Relaxed structures from a DFT study of these cases:
- an inhibitor layer of butylsilane (bound by SiH3(nBu) → SiC4H11* + ½ H2) on bare W(110)
- a full inhibitor layer of butylsilane (bound by SiH3(nBu) → SiC4H11* + ½ H2) on bare W(110)

They can include metastable forms and reference structures, such as a clean host or a free molecule. Learned potentials proposed many of the starting structures, and made any amorphous part.

A slab (C28H77Si7W84), relaxed in r2SCAN+rVV10 with the first 42 atoms held:
196
Lattice="12.9382 0 0 -5.9863 11.47 0 0 0 27.5" pbc="T T F"
W 3.862 0.273 6
W 11.586 0.819 6
W 6.373 1.365 6
W 1.159 1.912 6
W 8.883 2.458 6
W 3.669 3.004 6
W -1.545 3.55 6
W 6.179 4.096 6
W 0.965 4.643 6
W 8.69 5.189 6
W 3.476 5.735 6
W -1.738 6.281 6
W 5.986 6.827 6
W 0.772 7.374 6
W 8.497 7.92 6
W 3.283 8.466 6
W -1.931 9.012 6
W 5.793 9.558 6
W 0.579 10.104 6
W -4.635 10.651 6
W 3.09 11.197 6
W 0 0 8.235
W 7.724 0.546 8.235
W 2.51 1.092 8.235
W 10.235 1.639 8.235
W 5.021 2.185 8.235
W -0.193 2.731 8.235
W 7.531 3.277 8.235
W 2.317 3.823 8.235
W 10.042 4.37 8.235
W 4.828 4.916 8.235
W -0.386 5.462 8.235
W 7.338 6.008 8.235
W 2.124 6.554 8.235
W -3.09 7.101 8.235
W 4.635 7.647 8.235
W -0.579 8.193 8.235
W 7.145 8.739 8.235
W 1.931 9.285 8.235
W -3.283 9.832 8.235
W 4.441 10.378 8.235
W -0.772 10.924 8.235
W 5.991 6.822 10.447
W -4.629 10.662 10.441
W 3.857 0.276 10.483
W 11.578 0.821 10.473
W 6.361 1.348 10.451
W 1.158 1.922 10.451
W 8.874 2.46 10.477
W 3.668 3.008 10.456
W -1.551 3.55 10.455
W 6.197 4.082 10.466
W 0.972 4.642 10.488
W 8.693 5.205 10.461
W 3.484 5.727 10.481
W -1.744 6.282 10.455
W 0.765 7.363 10.451
W 8.483 7.934 10.481
W 3.282 8.464 10.479
W -1.932 9.018 10.479
W 5.8 9.553 10.486
W 0.585 10.097 10.467
W 3.102 11.194 10.475
W 2.5 1.134 12.639
W 7.518 3.273 12.62
W 4.847 4.903 12.644
W 7.153 8.733 12.628
W 7.707 0.574 12.673
W 10.229 1.633 12.728
W 5.041 2.228 12.689
W -0.181 2.727 12.686
W 10.034 4.346 12.673
W -0.4 5.463 12.672
W 7.339 6.021 12.702
W 2.11 6.592 12.691
W -3.089 7.107 12.712
W 4.681 7.669 12.699
W -0.566 8.196 12.695
W 1.921 9.282 12.655
W -3.313 9.863 12.735
W 4.44 10.357 12.741
W -0.779 10.915 12.703
W -5.964 11.453 12.665
W 2.354 3.843 12.786
H 7.734 0.742 14.48
Si 4.042 0.8 14.537
H 10.278 1.74 14.526
H 5.108 2.157 14.523
H 10.023 4.241 14.466
H -0.353 5.596 14.477
H 7.273 5.811 14.518
Si 3.809 6.121 14.527
H 2.234 6.812 14.521
H 4.59 7.672 14.522
H -0.49 8.378 14.512
H -3.447 9.789 14.53
H -0.722 11.066 14.528
H 6.936 11.303 14.453
Si 11.962 1.271 14.585
H 2.258 3.781 14.612
Si 0.56 4.149 14.603
Si 8.991 5.63 14.573
Si -2.214 8.528 14.586
H 4.415 10.365 14.572
Si 2.755 10.808 14.561
H 4.481 3.719 16.154
H 5.882 4.743 16.174
C 3.805 0.8 16.404
C 11.786 0.944 16.445
H 9.482 3.333 16.391
C 9.102 5.465 16.447
C 4.019 5.808 16.38
H 6.544 10.393 16.397
C 2.495 10.662 16.411
C 0.446 4.302 16.477
C -2.284 8.609 16.463
H 1.408 10.569 16.518
H 2.96 0.14 16.631
H 10.739 0.665 16.6
H 2.868 8.552 16.618
H 3.467 1.809 16.659
H -0.626 4.201 16.703
C 4.909 4.592 16.656
H 0.703 5.335 16.742
H -2.829 5.816 16.699
H -3.267 8.2 16.73
H 0.802 0.099 16.837
H 3.035 5.681 16.846
H 4.456 6.716 16.807
H -1.041 6.874 16.834
H -2.318 9.658 16.767
H 8.74 0.14 16.901
H 1.176 2.308 16.905
H 7.874 3.746 16.94
H 8.404 6.164 16.922
H 5.853 1.103 17.034
H 11.93 1.876 17.001
C 8.926 4.051 17.007
H 4.269 9.544 16.957
H -0.618 10.894 16.981
C 6.7 11.305 16.987
H -0.224 8.395 17.078
C 3.182 9.487 17.098
H 2.324 3.579 17.232
C -1.185 7.885 17.233
C 5.017 0.426 17.254
C 1.263 3.322 17.312
C 5.119 4.286 18.137
H 5.643 3.327 18.221
H 6.874 5.523 18.399
H 7.172 8.947 18.38
H 9.717 1.795 18.471
C 9.408 3.942 18.452
H 10.475 4.197 18.485
C 6.459 10.993 18.459
H 4.145 4.146 18.622
C 2.849 9.438 18.584
H 5.406 10.726 18.601
C 4.702 0.459 18.746
C -1.496 7.806 18.724
H 1.764 9.332 18.69
H -0.21 3.039 18.849
C 0.851 3.312 18.781
H -4.529 10.116 18.833
C 5.91 5.354 18.882
H 5.38 6.306 18.904
H -2.477 7.332 18.852
H 3.274 7.34 18.92
H -2.171 11.311 18.933
H 4.42 1.478 19.024
H 8.121 2.303 19.029
C 9.184 2.558 19.044
C 7.352 9.861 18.954
H 3.097 10.404 19.04
H 12.611 0.424 19.059
H 8.9 4.694 19.065
H -1.599 8.823 19.121
H 1.719 1.367 19.201
H 0.926 4.329 19.18
H -0.41 5.996 19.164
H 4.636 8.413 19.25
C 3.55 8.315 19.33
H 6.766 0.544 19.415
H 0.548 7.461 19.374
H 0.085 10.399 19.433
C -0.449 7.031 19.508
C 1.685 2.369 19.635
C -0.135 11.452 19.619
H 2.715 2.723 19.714
H 6.102 5.059 19.916
H 7.18 9.636 20.008
H 9.528 2.497 20.079
H 3.294 8.315 20.392
H 1.285 2.284 20.647
H -0.668 7.019 20.578
H 5.621 0.089 20.681

A slab (C32H88Si8W84), relaxed in r2SCAN+rVV10 with the first 42 atoms held:
212
Lattice="12.9382 0 0 -5.9863 11.47 0 0 0 27.5" pbc="T T F"
W 3.862 0.273 6
W 11.586 0.819 6
W 6.373 1.365 6
W 1.159 1.912 6
W 8.883 2.458 6
W 3.669 3.004 6
W -1.545 3.55 6
W 6.179 4.096 6
W 0.965 4.643 6
W 8.69 5.189 6
W 3.476 5.735 6
W -1.738 6.281 6
W 5.986 6.827 6
W 0.772 7.374 6
W 8.497 7.92 6
W 3.283 8.466 6
W -1.931 9.012 6
W 5.793 9.558 6
W 0.579 10.104 6
W -4.635 10.651 6
W 3.09 11.197 6
W 0 0 8.235
W 7.724 0.546 8.235
W 2.51 1.092 8.235
W 10.235 1.639 8.235
W 5.021 2.185 8.235
W -0.193 2.731 8.235
W 7.531 3.277 8.235
W 2.317 3.823 8.235
W 10.042 4.37 8.235
W 4.828 4.916 8.235
W -0.386 5.462 8.235
W 7.338 6.008 8.235
W 2.124 6.554 8.235
W -3.09 7.101 8.235
W 4.635 7.647 8.235
W -0.579 8.193 8.235
W 7.145 8.739 8.235
W 1.931 9.285 8.235
W -3.283 9.832 8.235
W 4.441 10.378 8.235
W -0.772 10.924 8.235
W 8.887 2.453 10.432
W 6.178 4.084 10.441
W -1.741 6.28 10.442
W 0.586 10.104 10.448
W 3.069 11.193 10.449
W 3.854 0.278 10.46
W 11.596 0.822 10.457
W 6.367 1.358 10.479
W 1.144 1.928 10.464
W 3.673 3.002 10.474
W -1.541 3.553 10.483
W 0.967 4.646 10.476
W 8.685 5.19 10.462
W 3.464 5.735 10.462
W 5.993 6.834 10.491
W 0.755 7.379 10.482
W 8.498 7.922 10.474
W 3.289 8.446 10.463
W -1.917 9.013 10.498
W 5.795 9.564 10.48
W -4.632 10.637 10.484
W 10.167 1.596 12.608
W 7.545 3.235 12.626
W 0.019 0.057 12.667
W 7.698 0.522 12.699
W 2.498 1.103 12.664
W 2.319 3.79 12.703
W 10.037 4.367 12.672
W 4.84 4.911 12.659
W -0.428 5.508 12.659
W 7.341 5.957 12.707
W -3.039 7.096 12.663
W 4.678 7.662 12.696
W -0.578 8.222 12.698
W 1.959 9.261 12.653
W -3.299 9.822 12.738
W 4.427 10.367 12.693
W -0.785 10.942 12.673
W 5.004 2.184 12.763
W -0.234 2.743 12.768
W 2.149 6.512 12.76
W 7.163 8.726 12.781
H 1.197 7.905 13.724
H 9.387 0.428 13.822
H 3.365 9.451 13.93
H 7.544 2.922 14.393
H 0.054 0.11 14.507
H 2.427 1.06 14.473
H 2.363 3.682 14.505
Si 6.096 3.882 14.524
Si 0.845 4.537 14.529
H -0.466 5.695 14.453
H 2.289 6.578 14.541
H -2.87 7.272 14.468
Si 0.629 10.243 14.498
H 5.171 2.363 14.615
H -0.494 2.705 14.639
Si 10.737 2.841 14.598
H 10.163 4.386 14.562
Si 3.957 6.086 14.599
Si 8.337 7.281 14.563
H 4.696 7.58 14.566
H 7.233 8.842 14.586
H -3.25 10.028 14.588
Si 5.993 10.227 14.569
Si -2.268 11.448 14.567
H 9.088 2.275 16.172
H 7.658 4.383 16.237
C 10.167 2.411 16.345
C 6.564 4.34 16.298
C 0.73 9.778 16.333
C 3.912 0.258 16.43
C 0.735 4.453 16.406
H 6.247 5.382 16.402
C 8.346 7.258 16.442
H 1.245 8.809 16.356
H 3.494 2.372 16.472
C 3.708 6.012 16.482
C 5.855 10.188 16.456
H 4.983 0.386 16.615
H 10.546 1.411 16.58
H 0.169 3.541 16.632
H 2.628 5.97 16.62
H 8.753 6.277 16.717
H 0.556 6.589 16.734
H -0.292 9.587 16.685
H 4.785 10.3 16.671
H 12.475 0.771 16.79
H 2.093 1.388 16.808
H 1.733 4.266 16.806
H -0.962 5.737 16.771
H 7.3 7.243 16.765
H 3.902 8.131 16.848
H 6.126 9.192 16.817
H 4.099 5.07 16.875
H -4.163 9.334 16.852
C 3.169 1.466 17.002
H -2.769 8.281 16.99
H -2.371 10.815 16.96
H 2.502 10.802 17.03
C 0.087 5.659 17.083
H 7.039 0.297 17.151
C -3.845 8.346 17.202
H -5.229 11.058 17.168
C 6.633 11.25 17.236
H 9.98 4.352 17.281
C 4.219 7.187 17.307
H 5.315 7.207 17.309
C 1.435 10.747 17.282
C 10.378 3.357 17.522
H 6.66 2.603 17.583
H 5.094 3.373 17.561
C 6.165 3.582 17.555
H -1.493 3.498 17.705
C 3.409 1.618 18.503
H 8.653 2.716 18.625
C 0.169 5.602 18.604
H 4.487 1.605 18.701
H 3.258 3.778 18.687
H 7.589 4.686 18.722
C 3.71 7.134 18.745
H 2.62 7.242 18.73
C -4.093 8.231 18.703
C 1.258 10.325 18.738
C 6.195 11.278 18.698
H 5.101 11.356 18.721
C 9.725 2.845 18.801
H 1.724 2.938 18.849
C 6.534 4.402 18.793
H 5.975 5.345 18.756
H 1.222 5.586 18.907
H -0.144 7.721 18.925
H 7.763 8.272 18.88
H 1.644 9.307 18.861
H 3.011 0.736 19.013
H 10.112 1.846 19.019
H -0.252 4.655 18.956
H -1.615 6.756 18.995
H -3.776 7.238 19.043
H 0.184 10.271 18.953
H -0.367 1.908 19.05
C 2.786 2.877 19.088
H 3.909 6.142 19.167
H 4.147 9.201 19.214
H -3.776 10.298 19.228
H 6.432 10.315 19.163
C -0.555 6.766 19.261
H -2.32 9.308 19.338
C -0.153 0.94 19.51
C -3.4 9.313 19.513
H 0.931 0.842 19.583
H 7.527 0.801 19.64
C 4.323 8.207 19.63
H 3.008 11.302 19.568
H 5.405 8.073 19.712
C 1.93 11.255 19.735
H 9.62 4.772 19.801
C 9.955 3.751 20.002
C 6.273 3.706 20.12
H 6.845 2.779 20.2
H 2.882 2.91 20.176
H 5.217 3.453 20.234
H -1.922 3.8 20.259
H -0.484 6.734 20.35
H 12.385 0.96 20.527
H 3.906 8.188 20.639
H -3.567 9.191 20.585
H 1.766 10.927 20.764
H 9.418 3.392 20.883
H 6.557 4.341 20.961

A slab (C32H88Si8W84), relaxed in r2SCAN+rVV10 with the first 42 atoms held:
212
Lattice="12.9382 0 0 -5.9863 11.47 0 0 0 27.5" pbc="T T F"
W 3.862 0.273 6
W 11.586 0.819 6
W 6.373 1.365 6
W 1.159 1.912 6
W 8.883 2.458 6
W 3.669 3.004 6
W -1.545 3.55 6
W 6.179 4.096 6
W 0.965 4.643 6
W 8.69 5.189 6
W 3.476 5.735 6
W -1.738 6.281 6
W 5.986 6.827 6
W 0.772 7.374 6
W 8.497 7.92 6
W 3.283 8.466 6
W -1.931 9.012 6
W 5.793 9.558 6
W 0.579 10.104 6
W -4.635 10.651 6
W 3.09 11.197 6
W 0 0 8.235
W 7.724 0.546 8.235
W 2.51 1.092 8.235
W 10.235 1.639 8.235
W 5.021 2.185 8.235
W -0.193 2.731 8.235
W 7.531 3.277 8.235
W 2.317 3.823 8.235
W 10.042 4.37 8.235
W 4.828 4.916 8.235
W -0.386 5.462 8.235
W 7.338 6.008 8.235
W 2.124 6.554 8.235
W -3.09 7.101 8.235
W 4.635 7.647 8.235
W -0.579 8.193 8.235
W 7.145 8.739 8.235
W 1.931 9.285 8.235
W -3.283 9.832 8.235
W 4.441 10.378 8.235
W -0.772 10.924 8.235
W 8.887 2.453 10.43
W -1.742 6.28 10.441
W 0.586 10.102 10.449
W 3.069 11.195 10.443
W 3.855 0.277 10.456
W 11.596 0.826 10.451
W 6.367 1.359 10.481
W 1.143 1.922 10.461
W 3.68 3.008 10.479
W -1.538 3.552 10.48
W 6.168 4.091 10.452
W 0.967 4.645 10.468
W 8.685 5.188 10.464
W 3.471 5.739 10.487
W 5.99 6.829 10.503
W 0.756 7.372 10.48
W 8.497 7.919 10.472
W 3.286 8.446 10.46
W -1.916 9.01 10.495
W 5.796 9.568 10.476
W -4.634 10.634 10.48
W 10.182 1.606 12.597
W 7.561 3.228 12.615
W 1.941 9.265 12.635
W 0.017 0.047 12.674
W 7.709 0.511 12.708
W 2.495 1.092 12.661
W 4.997 2.175 12.748
W 2.302 3.769 12.665
W 10.04 4.367 12.675
W -0.429 5.502 12.653
W 7.33 5.944 12.719
W -3.042 7.092 12.66
W 4.671 7.711 12.736
W -0.581 8.224 12.698
W -3.288 9.826 12.726
W 4.433 10.382 12.663
W -0.782 10.942 12.676
W -0.231 2.741 12.766
W 4.822 4.947 12.753
W 2.142 6.51 12.76
W 7.178 8.713 12.782
H 1.193 7.913 13.725
H 9.418 0.414 13.809
H 3.527 9.213 13.807
H 7.602 2.773 14.367
H -0.475 5.692 14.442
H 0.052 0.099 14.5
H 2.445 1.066 14.471
Si 6.179 3.745 14.524
H 2.394 3.756 14.47
Si 0.9 4.604 14.512
H 4.518 4.824 14.534
H -2.877 7.286 14.464
Si 6.002 10.168 14.543
Si 0.66 10.275 14.501
H 5.181 2.328 14.617
Si 10.764 2.846 14.6
H 10.179 4.384 14.57
H 2.196 6.351 14.56
Si 8.335 7.248 14.57
H 7.324 8.81 14.578
H -3.249 10.003 14.583
Si -2.274 11.428 14.563
H -0.484 2.73 14.65
Si 3.945 6.495 14.682
H 9.098 2.268 16.162
C 10.18 2.382 16.332
C 6.554 4.292 16.287
H 7.648 4.362 16.266
H 6.206 5.329 16.332
H 1.273 8.817 16.339
C 0.753 9.785 16.332
C 3.906 0.248 16.425
C 0.805 4.525 16.389
C 8.352 7.208 16.449
C 5.869 10.141 16.425
H 10.543 1.369 16.539
H 3.465 2.359 16.462
H 4.975 0.389 16.609
H 0.327 3.567 16.629
C 3.677 6.291 16.568
H 4.798 10.243 16.639
H -0.992 5.669 16.748
H 8.773 6.23 16.715
H 2.594 6.352 16.693
H 0.451 6.639 16.705
H -0.268 9.583 16.679
H 12.461 0.728 16.787
H 2.074 1.36 16.79
H 1.819 4.439 16.781
H 7.306 7.175 16.773
H 6.149 9.147 16.782
H 3.954 5.269 16.851
H -4.167 9.287 16.858
C 3.148 1.45 16.991
H -2.774 8.238 17.017
H -2.367 10.805 16.959
H 2.513 10.835 17.022
C 0.059 5.675 17.059
H -5.227 11.026 17.147
H 7.023 0.278 17.219
C -3.852 8.301 17.215
H 4.032 8.307 17.241
C 6.633 11.203 17.217
H 10.044 4.305 17.308
C 1.455 10.737 17.299
C 10.418 3.295 17.527
H 5.389 7.235 17.513
C 4.294 7.288 17.541
H 6.564 2.565 17.59
H 5.041 3.424 17.564
C 6.124 3.57 17.553
H -1.448 3.406 17.71
C 3.374 1.608 18.492
H 8.678 2.655 18.605
C 0.149 5.629 18.58
H 4.45 1.612 18.699
H 3.19 3.766 18.668
H 7.617 4.589 18.709
H 6.049 5.35 18.743
C -4.12 8.192 18.713
C 1.33 10.254 18.741
C 6.191 11.196 18.678
H 5.097 11.26 18.698
C 9.75 2.774 18.794
H 1.667 2.905 18.821
C 6.545 4.374 18.783
H 1.747 9.242 18.812
H -0.234 4.667 18.937
H 1.202 5.656 18.878
H -0.236 7.735 18.902
H 7.734 8.238 18.875
H 2.986 0.721 19.002
H 10.126 1.768 19.002
H -1.675 6.72 18.967
C 3.814 7.055 18.971
H 2.727 7.189 19
H 0.264 10.159 18.982
H -0.394 1.822 19.075
C 2.728 2.859 19.07
H 9.126 7.199 19.061
H 6.438 10.226 19.123
C -0.617 6.766 19.236
H -3.799 10.261 19.232
H 3.996 6.011 19.253
H -2.352 9.262 19.372
C -0.172 0.847 19.517
C -3.434 9.275 19.529
H 0.912 0.76 19.593
H 3.075 11.239 19.57
H 7.576 0.7 19.714
H 4.286 9.033 19.719
H 9.643 4.688 19.817
C 2.003 11.16 19.759
C 9.975 3.663 20.008
H 5.557 7.841 19.995
C 4.473 7.987 19.976
C 6.242 3.698 20.111
H 6.751 2.733 20.187
H 2.816 2.898 20.158
H 5.172 3.516 20.227
H -1.903 3.708 20.27
H -0.549 6.735 20.326
H 12.36 0.843 20.531
H -3.62 9.16 20.599
H 1.871 10.788 20.777
H 9.433 3.295 20.881
H 6.57 4.311 20.952
H 4.097 7.819 20.987

A slab (C24H66Si6W84), relaxed in r2SCAN+rVV10 with the first 42 atoms held:
180
Lattice="12.9382 0 0 -5.9863 11.47 0 0 0 27.5" pbc="T T F"
W 3.862 0.273 6
W 11.586 0.819 6
W 6.373 1.365 6
W 1.159 1.912 6
W 8.883 2.458 6
W 3.669 3.004 6
W -1.545 3.55 6
W 6.179 4.096 6
W 0.965 4.643 6
W 8.69 5.189 6
W 3.476 5.735 6
W -1.738 6.281 6
W 5.986 6.827 6
W 0.772 7.374 6
W 8.497 7.92 6
W 3.283 8.466 6
W -1.931 9.012 6
W 5.793 9.558 6
W 0.579 10.104 6
W -4.635 10.651 6
W 3.09 11.197 6
W 0 0 8.235
W 7.724 0.546 8.235
W 2.51 1.092 8.235
W 10.235 1.639 8.235
W 5.021 2.185 8.235
W -0.193 2.731 8.235
W 7.531 3.277 8.235
W 2.317 3.823 8.235
W 10.042 4.37 8.235
W 4.828 4.916 8.235
W -0.386 5.462 8.235
W 7.338 6.008 8.235
W 2.124 6.554 8.235
W -3.09 7.101 8.235
W 4.635 7.647 8.235
W -0.579 8.193 8.235
W 7.145 8.739 8.235
W 1.931 9.285 8.235
W -3.283 9.832 8.235
W 4.441 10.378 8.235
W -0.772 10.924 8.235
W 5.986 6.826 10.448
W 0.761 7.357 10.449
W -4.624 10.663 10.445
W 3.859 0.277 10.485
W 11.586 0.829 10.451
W 6.377 1.34 10.471
W 1.158 1.919 10.459
W 8.875 2.474 10.464
W 3.672 3.006 10.457
W -1.549 3.548 10.457
W 6.194 4.086 10.467
W 0.97 4.635 10.493
W 8.692 5.209 10.46
W 3.485 5.728 10.484
W -1.744 6.28 10.454
W 8.482 7.94 10.482
W 3.272 8.463 10.477
W -1.929 9.017 10.484
W 5.789 9.559 10.493
W 0.588 10.081 10.465
W 3.1 11.203 10.481
W 7.717 0.553 12.637
W 7.512 3.258 12.611
W 7.162 8.729 12.632
W 1.956 9.32 12.612
W 2.51 1.126 12.656
W 10.204 1.628 12.702
W 5.044 2.237 12.702
W -0.208 2.691 12.709
W 10.029 4.355 12.669
W 4.838 4.913 12.658
W -0.401 5.445 12.682
W 7.336 6.02 12.693
W 2.103 6.597 12.676
W -3.08 7.108 12.717
W 4.667 7.699 12.72
W -0.56 8.175 12.689
W 4.432 10.366 12.667
W -0.735 10.912 12.711
W -5.966 11.444 12.663
W 2.341 3.845 12.781
W -3.297 9.867 12.751
H 6.988 11.254 14.44
Si 4.093 0.78 14.541
H 10.057 1.535 14.488
H 5.126 2.193 14.521
H 9.957 4.214 14.467
H -0.298 5.563 14.504
H 7.254 5.725 14.49
Si 3.771 6.146 14.53
H 2.173 6.786 14.497
H 4.571 7.732 14.541
H -0.472 8.353 14.506
H -3.462 9.753 14.546
H -0.477 11.163 14.466
Si 11.781 1.078 14.563
H 2.245 3.853 14.606
Si 0.537 4.086 14.612
Si 8.985 5.646 14.576
Si -2.188 8.525 14.593
H 4.896 4.031 16.295
H 6.345 10.146 16.273
C 4.099 0.7 16.427
C 11.602 0.699 16.412
H 9.293 3.302 16.403
C 8.971 5.439 16.447
C 3.825 5.894 16.395
C 0.445 4.081 16.491
H 5.924 5.421 16.536
C -2.242 8.517 16.472
H 10.55 0.431 16.563
H 7.614 3.754 16.597
H -0.345 10.659 16.588
H 6.239 0.821 16.721
H 1.176 2.052 16.675
H -0.614 3.922 16.742
H 2.863 5.473 16.705
H -1.128 6.672 16.691
H -3.245 8.156 16.731
H -5.367 11.297 16.737
H 3.246 0.094 16.755
H 3.902 1.715 16.785
C 4.968 4.979 16.841
H -2.968 5.703 16.809
H -2.195 9.543 16.845
C 8.633 4.02 16.907
H 0.693 5.082 16.863
H 8.275 6.164 16.886
H 3.899 6.884 16.858
C 6.517 11.033 16.896
C 5.407 0.169 17.02
H 11.772 1.609 17
H 2.378 3.278 16.976
H -0.186 8.108 16.986
C 1.326 3.027 17.156
C -1.175 7.665 17.155
H 7.091 8.648 18.156
C 4.989 4.712 18.344
H 9.128 1.712 18.39
C 8.773 3.848 18.416
C 6.306 10.655 18.357
C 5.373 0.041 18.541
H 5.264 10.349 18.502
H 7.434 2.158 18.583
H 5.726 3.927 18.552
C 1.087 2.9 18.657
H 9.796 4.113 18.71
H 4.016 4.309 18.652
C -1.427 7.521 18.652
H 0.628 9.743 18.69
H -4.651 9.828 18.685
H 1.792 0.857 18.836
H 0.028 2.677 18.834
H -2.434 7.113 18.805
C 7.24 9.53 18.786
H -1.534 10.991 18.834
H 1.526 11.254 18.8
C 8.454 2.43 18.865
H 8.116 4.562 18.925
H 6.288 6.36 18.881
H 12.446 0.065 18.992
H 5.309 1.038 18.992
H -0.453 5.611 18.955
H 4.574 6.732 19.048
H 1.275 3.87 19.132
H -1.431 8.516 19.11
C 0.595 10.761 19.086
H 3.018 2.068 19.191
C 5.321 5.945 19.176
H 0.614 6.997 19.179
C 1.958 1.831 19.303
C -0.404 6.631 19.344
H 7.074 9.232 19.823
H 8.544 2.31 19.946
H 5.37 5.709 20.24
H 0.572 10.696 20.176
H 1.748 1.731 20.369
H -0.572 6.584 20.422
